Relaxed structures from a DFT study of an O vacancy near the interface of amorphous Al2O3 on amorphous InGaZnO4

They can include metastable forms and reference structures, such as a clean host or a free molecule. Learned potentials proposed many of the starting structures, and made any amorphous part.

A reaction's end (Al52Ga20H2In20O157Zn20, charge +2), relaxed in r2SCAN:
271
Lattice="11 0 0 0 11 0 0 0 25.6374" pbc="T T T"
O 7.609 9.536 0.212
O 0.282 9.94 0.195
Ga 8.335 3.793 0.323
In 2.558 3.996 0.477
O 5.683 7.279 0.647
Zn 3.516 0.597 0.707
Zn 6.95 0.288 0.754
In 3.586 7.601 1.043
O 1.455 7.752 1.047
Ga 5.667 5.359 1.122
O 8.948 5.379 1.094
In 9.44 9.121 1.085
O 3.817 5.472 1.219
In 10.972 6.173 1.2
O 5.78 3.308 1.258
O 3.053 2.265 1.642
O 9.106 2.696 1.614
O 3.351 9.851 1.582
O 0.397 0.972 1.729
Zn 0.012 2.908 1.654
Zn 1.469 9.701 1.829
O 0.948 4.497 2.164
O 5.813 0.323 2.374
O 8.778 10.64 2.448
O 9.657 7.567 2.542
Ga 5.799 2.151 2.625
O 6.371 5.613 2.876
Zn 8.442 5.849 2.976
Ga 10.359 0.324 3.096
O 4.294 7.732 3.073
Ga 2.831 2.062 3.447
Zn 8.87 2.902 3.521
O 0.394 9.742 3.476
In 4.258 9.903 3.504
O 1.049 6.737 3.647
O 7.18 2.111 3.835
O 4.581 2.699 3.924
Zn 4.991 4.72 4.021
Ga 1.332 4.895 3.977
Ga 10.739 7.998 3.989
O 2.869 0.376 4.121
In 7.375 10.947 4.157
O 1.593 3.03 4.347
O 9.36 4.585 4.255
Zn 2.871 7.139 4.25
In 6.021 7.359 4.312
O 10.101 1.481 4.49
O 6.015 9.42 4.471
O 3.196 5.208 4.567
O 7.924 6.91 4.995
Zn 1.588 10.21 5.046
O 2.941 8.848 5.125
Ga 5.698 2.442 5.543
O 6.175 4.245 5.539
O 8.774 10.07 5.471
Zn 0.125 2.975 5.679
O 10.657 8.139 5.784
O 0.851 4.944 5.899
O 6.575 0.911 5.955
In 8.285 5.002 5.971
O 5.04 6.838 6.126
In 2.783 4.095 6.421
In 9.765 0.559 6.491
O 4.123 2.361 6.608
In 8.656 8.249 6.594
O 0.817 10.76 6.745
Zn 0.277 6.553 6.768
In 3.853 8.306 6.941
O 9.717 2.642 7.026
Zn 2.72 0.953 7.125
O 1.487 2.553 7.184
O 4.126 10.413 7.315
Zn 5.656 5.413 7.373
O 9.39 6.319 7.394
O 1.728 7.696 7.632
In 6.341 10.827 7.679
O 7.423 4.434 7.791
O 7.032 8.821 7.805
Ga 0.801 9.308 7.921
O 8.431 0.412 8.143
O 4.008 4.538 8.062
In 8.076 2.55 8.504
O 6.067 1.876 8.646
Ga 4.407 2.722 8.562
O 10.115 9.058 8.677
In 0.237 3.059 8.814
Zn 8.511 5.528 9.03
O 4.183 8.327 9.047
O 3.312 1.187 9.131
Ga 3.861 10.227 9.222
O 5.951 6.119 9.266
O 1.947 9.778 9.363
O 10.918 1.141 9.59
O 9.416 3.811 9.638
Zn 2.259 7.615 9.598
In 6.299 8.153 9.663
O 5.675 10.39 9.83
O 1.706 3.914 9.992
In 9.348 10.896 9.995
Zn 1.624 0.527 10.124
Ga 9.992 7.902 10.19
Ga 4.695 5.28 10.298
O 8.325 7.061 10.251
O 4.557 3.412 10.385
O 0.507 6.942 10.431
Zn 6.096 1.275 10.559
O 8.051 1.479 10.586
O 3.211 6.396 10.762
Ga 2.886 2.998 11.158
O 9.755 9.364 11.364
In 1.261 5.346 11.611
O 2.184 1.405 11.705
In 9.193 2.833 11.666
O 3.399 9.32 11.825
O 5.445 5.898 12.004
Zn 7.535 6.232 11.957
Ga 4.238 7.478 11.981
O 5.911 8.451 11.954
O 10.963 3.694 12.179
O 5.229 1.198 12.251
O 8.14 4.49 12.409
Zn 5.032 10.298 12.35
O 2.837 4.199 12.527
O 10.12 1.109 12.788
Ga 0.945 1.296 13.033
O 8.321 7.678 13.247
Ga 9.802 8.888 13.163
Ga 2.281 9.07 13.29
Zn 4.367 4.851 13.379
O 3.244 7.321 13.511
O 0.556 8.213 13.454
Ga 5.932 2.011 13.699
O 7.784 2.155 13.841
O 0.692 5.53 13.758
Ga 6.707 8.388 13.755
O 1.51 10.734 13.836
Al 0.02 3.944 13.922
O 5.873 3.822 14.026
O 6.279 10.143 14.045
Al 7.775 4.011 14.063
O 0.994 2.546 14.37
Al 0.681 6.947 14.713
O 9.515 9.863 14.678
In 9.308 0.983 14.781
O 9.499 3.832 14.857
O 7.476 5.519 15.039
O 3.098 9.214 15.115
O 5.703 7.552 15.189
O 4.104 5.645 15.33
Al 3.658 7.482 15.313
O 5.317 1.393 15.382
Al 1.91 10.438 15.537
Al 6.2 10.876 15.64
O 10.249 7.193 15.693
Al 5.813 5.594 15.762
O 1.996 6.744 15.847
O 3.063 3.323 15.884
Al 8.677 6.425 16.007
Al 1.399 2.438 16.123
Al 2.501 4.99 16.11
O 7.83 0.242 16.229
Al 9.826 8.922 16.21
O 2.299 0.919 16.327
O 8.146 8.144 16.318
O 0.531 9.643 16.348
Al 4.605 2.692 16.416
O 10.54 1.8 16.46
O 0.718 4.171 16.458
Al 9.835 3.513 16.676
O 5.733 4.028 16.742
O 5.534 9.715 16.775
Al 6.474 8.138 16.88
O 8.071 2.774 17.186
O 8.91 5.095 17.209
O 6.559 6.307 17.338
O 3.947 7.684 17.306
Al 7.257 4.273 17.578
Al 7.884 1.134 17.737
Al 4.204 9.327 17.841
O 2.6 5.153 17.889
O 2.725 10.184 17.924
O 4.352 1.912 17.982
Al 1.02 9.531 18.037
Al 2.78 1.036 18.163
O 1.535 2.377 18.174
Al 2.675 6.85 18.244
O 10.072 8.969 18.286
O 10.289 3.43 18.54
Al 1.107 4.257 18.458
O 6.486 0.494 18.625
O 1.32 7.91 18.591
Al 10.861 1.734 18.726
O 6.725 8.409 18.681
O 9.248 0.865 18.795
O 0.079 5.694 18.843
Al 7.162 6.675 19.04
O 0.521 10.936 19.011
Al 9.429 4.973 19.192
Al 10.601 7.362 19.155
O 7.383 4.693 19.305
O 8.877 6.76 19.3
Al 5.164 1.421 19.531
Al 9.65 10.288 19.465
O 4.677 9.332 19.62
Al 6.54 9.963 19.698
O 3.418 6.721 19.888
H 8.153 9.97 19.916
O 3.482 0.733 19.962
O 1.803 4.236 20.295
O 5.974 6.41 20.366
O 0.433 1.816 20.522
O 5.967 2.78 20.471
Al 4.776 7.689 20.483
Al 0.815 0.084 20.836
Al 6.119 4.611 20.781
O 9.695 4.675 20.941
O 10.87 7.442 20.928
O 1.96 9.639 20.929
O 5.9 0.257 20.951
Al 2.886 5.453 20.993
Al 3.697 10.231 21.031
H 7.539 8.179 21.097
O 10.214 10.304 21.156
Al 1.259 3.012 21.444
O 6.844 8.8 21.361
O 4.323 4.553 21.623
Al 1.294 8.15 21.724
Al 6.699 1.702 21.758
Al 10.978 5.739 21.752
O 4.059 8.528 21.855
O 1.779 6.401 22.028
O 8.268 2.418 22.249
O 7.108 4.852 22.327
Al 8.817 4.226 22.426
O 2.618 2.416 22.483
O 0.918 0.332 22.611
O 0.462 4.043 22.617
O 3.849 10.958 22.772
Al 4.099 3.294 22.874
Al 7.329 9.55 22.915
Al 10.45 10.236 22.974
O 5.505 2.17 23.072
O 9.752 5.944 23.073
O 7.177 0.296 23.172
O 8.989 9.093 23.221
Al 2.402 0.824 23.307
O 0.587 8.764 23.274
Al 4.26 8.115 23.53
O 5.025 6.588 23.565
Al 5.361 0.307 23.659
Al 6.515 5.788 23.73
Al 8.589 1.697 23.878
Al 9.316 7.428 23.855
O 5.755 9.28 23.945
O 9.929 0.571 24.233
O 9.293 3.582 24.203
O 7.576 7.173 24.209
Al 0.083 3.972 24.32
O 4.077 3.503 24.629
O 2.929 8.304 24.65
O 2.132 0.582 24.979
Al 1.082 8.441 24.998
O 6.623 4.643 25.115
O 7.455 2.069 25.225
Al 5.69 2.759 25.154
O 0.984 5.195 25.192
Al 6.609 8.255 25.25
O 5.188 0.901 25.311
O 0.574 2.616 25.329
O 10.277 7.653 25.308
Al 0.417 0.789 25.507

A reaction's end (Al52Ga20H2In20O157Zn20, charge +2), relaxed in r2SCAN:
271
Lattice="11 0 0 0 11 0 0 0 25.6374" pbc="T T T"
O 7.575 9.53 0.245
O 0.253 9.94 0.209
Ga 8.305 3.79 0.306
In 2.53 3.99 0.486
O 5.617 7.264 0.568
Zn 6.906 0.285 0.734
Zn 3.496 0.59 0.702
Ga 5.642 5.359 1.098
O 8.909 5.383 1.075
In 3.539 7.589 1.06
O 1.404 7.746 1.051
In 9.412 9.119 1.092
O 5.778 3.307 1.239
O 3.79 5.462 1.234
In 10.929 6.167 1.174
O 3.039 2.259 1.642
O 9.079 2.701 1.604
O 3.325 9.847 1.586
O 0.374 0.977 1.734
Zn 10.984 2.908 1.653
Zn 1.445 9.697 1.831
O 0.915 4.503 2.162
O 5.79 0.326 2.369
O 9.646 7.557 2.537
O 8.769 10.635 2.463
Ga 5.782 2.155 2.612
O 6.352 5.627 2.852
Zn 8.419 5.844 2.963
Ga 10.348 0.321 3.105
O 4.286 7.733 3.068
Ga 2.82 2.061 3.447
Zn 8.853 2.901 3.514
O 0.383 9.741 3.483
In 4.245 9.907 3.501
O 1.052 6.741 3.659
O 7.161 2.114 3.828
O 4.569 2.706 3.915
Zn 4.981 4.725 4.003
Ga 1.319 4.898 3.973
Ga 10.732 7.991 3.983
O 2.86 0.38 4.131
O 9.343 4.587 4.242
In 7.363 10.95 4.153
O 1.58 3.032 4.34
Zn 2.871 7.137 4.263
In 6.012 7.363 4.309
O 10.087 1.488 4.491
O 6.003 9.424 4.468
O 3.188 5.205 4.564
O 7.913 6.913 4.989
Zn 1.579 10.205 5.048
O 2.94 8.851 5.126
Ga 5.697 2.448 5.53
O 6.168 4.254 5.525
O 8.763 10.073 5.47
Zn 0.124 2.973 5.682
O 10.648 8.138 5.778
O 0.843 4.942 5.899
O 6.576 0.919 5.953
In 8.279 5.007 5.962
O 5.031 6.839 6.121
In 2.78 4.097 6.417
In 9.759 0.558 6.487
O 4.124 2.365 6.602
In 8.651 8.25 6.587
O 0.811 10.761 6.746
Zn 0.272 6.555 6.763
In 3.852 8.308 6.941
O 9.723 2.638 7.034
Zn 2.723 0.954 7.119
O 1.489 2.554 7.185
O 4.127 10.414 7.314
Zn 5.652 5.411 7.362
O 9.382 6.32 7.389
O 1.725 7.697 7.63
In 6.338 10.83 7.673
O 7.421 4.428 7.781
O 7.029 8.823 7.799
Ga 0.801 9.311 7.923
O 8.428 0.413 8.14
O 4.007 4.538 8.06
In 8.077 2.551 8.502
O 6.067 1.878 8.643
Ga 4.405 2.723 8.558
O 10.114 9.057 8.675
In 0.237 3.056 8.817
Zn 8.505 5.527 9.023
O 4.185 8.325 9.045
O 3.314 1.186 9.127
Ga 3.86 10.226 9.223
O 5.958 6.118 9.254
O 1.947 9.781 9.364
O 10.92 1.143 9.603
O 9.414 3.812 9.643
Zn 2.262 7.609 9.594
In 6.304 8.152 9.656
O 5.675 10.389 9.828
O 1.713 3.911 9.993
In 9.35 10.891 9.983
Zn 1.631 0.533 10.128
Ga 9.995 7.898 10.187
Ga 4.705 5.279 10.292
O 8.329 7.059 10.251
O 4.561 3.414 10.384
O 0.509 6.932 10.421
Zn 6.097 1.275 10.548
O 8.053 1.473 10.586
O 3.22 6.392 10.757
Ga 2.896 3.006 11.17
O 9.767 9.367 11.355
In 1.254 5.332 11.6
O 2.195 1.411 11.709
In 9.192 2.819 11.672
O 3.408 9.318 11.808
O 5.923 8.453 11.945
O 5.463 5.897 11.996
Zn 7.554 6.233 11.963
Ga 4.252 7.477 11.966
O 5.225 1.199 12.237
O 10.993 3.624 12.174
Zn 5.039 10.297 12.327
O 8.183 4.5 12.433
O 2.845 4.213 12.54
O 10.126 1.094 12.812
Ga 0.95 1.306 13.033
O 8.337 7.699 13.243
Ga 9.818 8.908 13.154
Ga 2.301 9.072 13.282
Zn 4.384 4.867 13.393
O 0.573 8.224 13.441
O 3.275 7.325 13.502
Ga 5.938 2.012 13.677
O 0.61 5.532 13.701
Ga 6.719 8.398 13.746
O 7.789 2.151 13.828
O 1.545 10.744 13.826
Al 0.012 3.923 13.913
O 5.886 3.816 14.018
O 6.282 10.154 14.03
Al 7.776 4.012 14.075
O 0.993 2.54 14.395
Al 0.682 6.933 14.674
O 9.55 9.876 14.681
In 9.308 0.993 14.794
O 9.507 3.773 14.876
O 7.498 5.532 15.049
O 3.136 9.224 15.103
O 5.745 7.582 15.204
O 4.152 5.665 15.346
Al 3.67 7.487 15.307
O 5.326 1.41 15.369
Al 1.956 10.456 15.522
Al 6.189 10.885 15.62
O 10.271 7.18 15.684
Al 5.853 5.659 15.809
O 2.012 6.728 15.771
O 3.098 3.354 15.899
Al 8.691 6.437 16.034
Al 1.444 2.463 16.133
Al 2.539 5.024 16.134
O 7.815 0.245 16.224
Al 9.887 8.912 16.183
O 2.337 0.942 16.312
O 8.199 8.172 16.331
O 0.587 9.636 16.328
Al 4.652 2.726 16.406
O 10.567 1.786 16.541
O 0.746 4.179 16.474
Al 9.863 3.513 16.694
O 5.772 4.069 16.759
O 5.544 9.736 16.784
Al 6.533 8.193 16.895
O 8.074 2.734 17.243
O 8.924 5.073 17.199
O 3.965 7.676 17.306
O 6.603 6.379 17.369
Al 7.292 4.25 17.613
Al 7.87 1.086 17.758
Al 4.215 9.313 17.839
O 2.641 5.183 17.912
O 2.76 10.204 17.889
O 4.419 1.907 17.964
Al 1.103 9.504 18.007
Al 2.823 1.054 18.143
O 1.576 2.392 18.167
O 10.157 8.938 18.246
Al 2.799 6.849 18.368
O 10.297 3.424 18.549
Al 1.152 4.261 18.473
O 1.402 7.895 18.6
O 6.53 0.422 18.716
Al 10.868 1.73 18.651
O 6.8 8.502 18.7
O 9.228 0.765 18.811
O 0.11 5.675 18.836
O 0.553 10.93 18.976
Al 7.205 6.729 19.089
Al 10.679 7.337 19.145
Al 9.448 4.978 19.195
O 8.936 6.778 19.245
O 7.438 4.706 19.319
Al 9.854 10.264 19.396
Al 5.166 1.446 19.55
H 8.393 9.024 19.643
O 4.601 9.319 19.634
Al 6.338 9.935 19.803
O 3.459 0.76 19.935
O 3.521 6.753 19.991
O 1.838 4.26 20.307
H 8.577 9.287 20.343
O 6.009 6.399 20.367
O 0.44 1.841 20.474
O 5.985 2.808 20.459
Al 4.925 7.752 20.706
Al 0.814 0.139 20.841
Al 6.145 4.625 20.78
O 9.714 4.699 20.941
O 10.935 7.464 20.913
O 1.91 9.694 20.903
O 5.802 0.337 20.966
Al 2.925 5.472 21.041
Al 3.636 10.259 21.032
O 10.191 10.359 21.121
O 6.545 8.876 21.292
Al 1.251 3.032 21.429
O 4.343 4.539 21.644
Al 1.372 8.163 21.739
Al 6.676 1.727 21.775
Al 10.991 5.764 21.767
O 3.866 8.55 21.906
O 1.784 6.391 22.068
O 8.264 2.413 22.245
O 7.122 4.848 22.328
Al 8.829 4.234 22.424
O 2.597 2.426 22.48
O 0.877 0.37 22.611
O 0.442 4.038 22.616
Al 7.227 9.484 22.776
O 3.811 10.988 22.769
Al 4.08 3.294 22.883
Al 10.412 10.237 22.951
O 7.139 0.262 23.126
O 5.498 2.192 23.095
O 9.748 5.961 23.068
O 8.924 9.093 23.122
Al 2.367 0.845 23.316
O 0.576 8.792 23.262
O 5.021 6.626 23.413
Al 5.342 0.286 23.647
Al 4.21 8.131 23.558
Al 6.492 5.804 23.697
Al 9.273 7.452 23.812
Al 8.567 1.677 23.867
O 5.698 9.283 23.955
O 9.898 0.549 24.232
O 9.277 3.585 24.2
O 7.541 7.189 24.191
Al 0.066 3.962 24.317
O 4.04 3.5 24.637
O 2.884 8.281 24.679
O 2.102 0.57 24.984
Al 1.036 8.444 24.997
Al 5.667 2.756 25.13
O 6.579 4.654 25.085
O 7.434 2.063 25.206
O 0.96 5.188 25.189
Al 6.583 8.275 25.235
O 5.165 0.894 25.3
O 0.55 2.605 25.328
O 10.233 7.674 25.275
Al 0.389 0.781 25.513

A reaction's end (Al52Ga20H2In20O157Zn20, charge +2), relaxed in r2SCAN:
271
Lattice="11 0 0 0 11 0 0 0 25.6374" pbc="T T T"
O 0.245 9.908 0.22
Ga 8.256 3.737 0.346
O 7.549 9.478 0.29
O 5.492 7.157 0.397
In 2.505 3.935 0.48
Zn 3.484 0.552 0.704
Zn 6.918 0.265 0.751
Ga 5.615 5.302 1.06
O 8.84 5.355 1.056
In 3.473 7.511 1.116
O 1.349 7.714 1.083
In 9.414 9.094 1.105
O 5.875 3.284 1.203
In 10.883 6.127 1.183
O 3.766 5.382 1.281
O 3.065 2.228 1.638
O 9.081 2.662 1.613
O 3.317 9.807 1.585
O 0.39 0.943 1.731
Zn 10.985 2.867 1.672
Zn 1.44 9.679 1.839
O 0.879 4.481 2.175
O 5.79 0.315 2.373
O 9.635 7.518 2.54
O 8.766 10.622 2.454
Ga 5.792 2.144 2.6
O 6.336 5.635 2.807
Zn 8.386 5.822 2.963
Ga 10.347 0.3 3.103
O 4.301 7.709 3.066
Ga 2.832 2.05 3.447
Zn 8.864 2.886 3.53
O 0.373 9.718 3.481
In 4.251 9.894 3.492
O 1.077 6.735 3.667
O 7.166 2.103 3.82
O 4.581 2.708 3.893
Zn 4.987 4.726 3.983
Ga 1.326 4.891 3.97
Ga 10.736 7.962 3.979
O 2.865 0.367 4.114
O 9.333 4.587 4.229
In 7.367 10.944 4.165
O 1.591 3.023 4.331
Zn 2.891 7.125 4.301
In 6.017 7.354 4.328
O 10.097 1.478 4.48
O 6.01 9.413 4.455
O 3.196 5.195 4.559
O 7.916 6.91 4.997
Zn 1.585 10.194 5.034
O 2.962 8.855 5.117
Ga 5.704 2.454 5.521
O 6.181 4.258 5.501
O 8.775 10.076 5.472
Zn 0.134 2.966 5.675
O 10.652 8.126 5.769
O 6.573 0.919 5.949
O 0.847 4.938 5.892
In 8.289 5.005 5.965
O 5.018 6.839 6.125
In 2.787 4.095 6.41
In 9.772 0.561 6.492
O 4.131 2.365 6.588
In 8.669 8.258 6.604
O 0.827 10.767 6.724
Zn 0.287 6.555 6.764
In 3.865 8.328 6.949
O 9.711 2.649 7.004
Zn 2.727 0.961 7.12
O 1.491 2.553 7.172
O 4.128 10.43 7.317
Zn 5.651 5.427 7.379
O 9.396 6.316 7.388
O 1.747 7.713 7.608
In 6.344 10.842 7.68
O 7.411 4.443 7.779
O 7.022 8.827 7.79
Ga 0.816 9.323 7.906
O 4.01 4.541 8.041
O 8.433 0.421 8.137
In 8.081 2.562 8.49
O 6.075 1.887 8.638
Ga 4.417 2.738 8.551
O 10.111 9.056 8.604
In 0.254 3.066 8.811
Zn 8.508 5.53 9.02
O 3.321 1.204 9.134
O 4.191 8.353 9.054
Ga 3.869 10.253 9.231
O 5.944 6.135 9.269
O 1.95 9.791 9.358
O 10.944 1.125 9.524
O 9.428 3.82 9.613
Zn 2.273 7.64 9.585
In 6.306 8.171 9.662
O 5.688 10.415 9.827
O 1.759 3.891 9.965
In 9.357 10.925 9.985
Zn 1.63 0.537 10.139
Ga 9.999 7.897 10.111
O 8.327 7.078 10.22
Ga 4.717 5.293 10.336
O 0.512 6.933 10.348
O 4.592 3.424 10.374
Zn 6.108 1.303 10.562
O 8.067 1.505 10.578
O 3.223 6.425 10.764
Ga 2.929 2.986 11.16
O 9.777 9.359 11.288
In 1.305 5.353 11.54
O 2.229 1.391 11.718
In 9.198 2.867 11.662
O 3.412 9.37 11.838
Zn 7.538 6.272 11.946
O 5.457 5.929 12.017
Ga 4.249 7.516 11.984
O 5.923 8.485 11.955
O 10.997 3.7 12.106
O 5.272 1.235 12.273
O 8.157 4.54 12.388
Zn 5.04 10.339 12.373
O 2.889 4.216 12.5
O 10.196 1.123 12.726
Ga 1.015 1.291 13.074
Ga 9.833 8.876 13.07
O 8.321 7.714 13.219
Ga 2.328 9.128 13.335
Zn 4.383 4.876 13.419
O 0.601 8.254 13.392
O 3.301 7.368 13.53
O 0.724 5.571 13.632
Ga 5.977 2.055 13.723
O 7.843 2.21 13.782
Al 0.069 3.987 13.839
Ga 6.708 8.413 13.763
O 1.54 10.755 13.941
O 5.918 3.861 14.039
Al 7.819 4.072 14.057
O 6.248 10.156 14.075
O 1.031 2.603 14.353
O 9.54 9.902 14.546
Al 0.726 6.956 14.621
In 9.368 1.026 14.685
O 9.566 3.944 14.784
O 7.495 5.557 15.067
O 3.128 9.228 15.152
O 5.762 7.605 15.254
O 5.359 1.437 15.41
O 4.147 5.681 15.356
Al 3.67 7.499 15.352
O 10.251 7.224 15.536
Al 1.935 10.415 15.673
Al 6.208 10.9 15.664
Al 5.841 5.63 15.816
O 2.007 6.753 15.774
O 3.088 3.377 15.909
Al 8.715 6.472 16.011
Al 9.863 8.943 16.006
O 7.883 0.267 16.135
Al 1.425 2.505 16.121
Al 2.529 5.053 16.165
O 2.228 0.961 16.362
O 10.51 1.855 16.402
O 8.23 8.211 16.38
O 0.479 9.626 16.421
Al 4.605 2.707 16.474
O 0.747 4.239 16.451
Al 9.904 3.63 16.611
O 5.742 4.053 16.805
O 8.165 2.921 16.928
Al 6.537 8.174 16.94
O 5.612 9.786 16.899
O 8.998 5.188 17.207
O 6.652 6.324 17.377
O 4.014 7.659 17.355
Al 8.148 1.305 17.492
Al 7.326 4.342 17.543
O 2.736 10.124 17.789
O 2.639 5.217 17.944
Al 4.232 9.306 17.903
O 4.264 1.84 17.978
Al 1.008 9.507 18.14
Al 2.623 0.979 18.211
O 1.537 2.49 18.167
O 6.694 1.113 18.523
O 10.253 3.437 18.509
Al 1.152 4.295 18.498
Al 2.846 6.864 18.468
O 10.209 9.006 18.588
O 9.306 0.789 18.721
Al 10.895 1.776 18.718
O 1.418 7.874 18.651
O 6.757 8.408 18.74
O 0.808 0.141 18.901
O 0.112 5.685 18.915
Al 7.209 6.692 19.128
Al 9.457 4.971 19.221
H 7.197 0.931 19.329
O 7.481 4.605 19.295
Al 10.679 7.356 19.284
O 8.927 6.756 19.367
Al 5.075 1.484 19.526
Al 9.424 10.23 19.553
O 4.573 9.331 19.683
O 3.413 0.735 19.989
Al 6.344 9.616 19.999
O 3.521 6.683 20.12
H 7.939 10.063 20.081
O 1.818 4.204 20.336
O 6.006 6.274 20.361
O 0.338 1.859 20.528
O 5.9 2.766 20.549
O 5.98 0.298 20.696
Al 0.76 0.129 20.77
Al 6.183 4.534 20.754
O 1.811 9.652 20.819
O 9.732 4.652 20.972
O 10.984 7.413 21.036
Al 3.528 10.166 20.963
Al 2.885 5.379 21.104
O 10.149 10.39 21.124
Al 4.907 7.42 21.163
Al 1.222 2.992 21.464
O 6.36 8.654 21.498
O 4.32 4.496 21.71
Al 6.665 1.62 21.792
Al -0.001 5.729 21.824
Al 1.492 8.11 21.785
O 3.594 8.487 21.973
O 1.788 6.292 22.168
O 8.243 2.356 22.269
O 7.129 4.81 22.314
Al 8.827 4.205 22.43
O 2.584 2.372 22.487
O 0.893 0.322 22.564
O 0.432 3.992 22.66
O 3.845 10.927 22.71
Al 7.217 9.364 22.843
Al 4.07 3.218 22.886
Al 10.437 10.202 22.922
O 7.021 0.132 23.046
O 5.057 6.743 23.011
O 5.483 2.113 23.119
O 9.711 5.901 23.113
O 8.94 9.064 23.131
Al 2.38 0.772 23.27
O 0.619 8.779 23.287
Al 6.448 5.814 23.609
Al 4.144 8.158 23.608
Al 5.314 0.203 23.691
Al 9.252 7.419 23.81
Al 8.664 1.738 23.897
O 7.47 7.232 24.128
O 5.604 9.25 24.055
O 9.928 0.533 24.228
O 9.28 3.537 24.227
Al 0.063 3.935 24.348
O 4.025 3.452 24.643
O 2.855 8.174 24.747
O 2.116 0.513 24.949
O 6.492 4.665 24.999
Al 1.005 8.399 25.016
Al 5.664 2.708 25.087
O 7.442 2.019 25.183
O 0.941 5.169 25.214
O 5.165 0.856 25.327
O 0.578 2.578 25.347
O 10.195 7.642 25.282
Al 6.541 8.254 25.278
Al 0.41 0.743 25.504
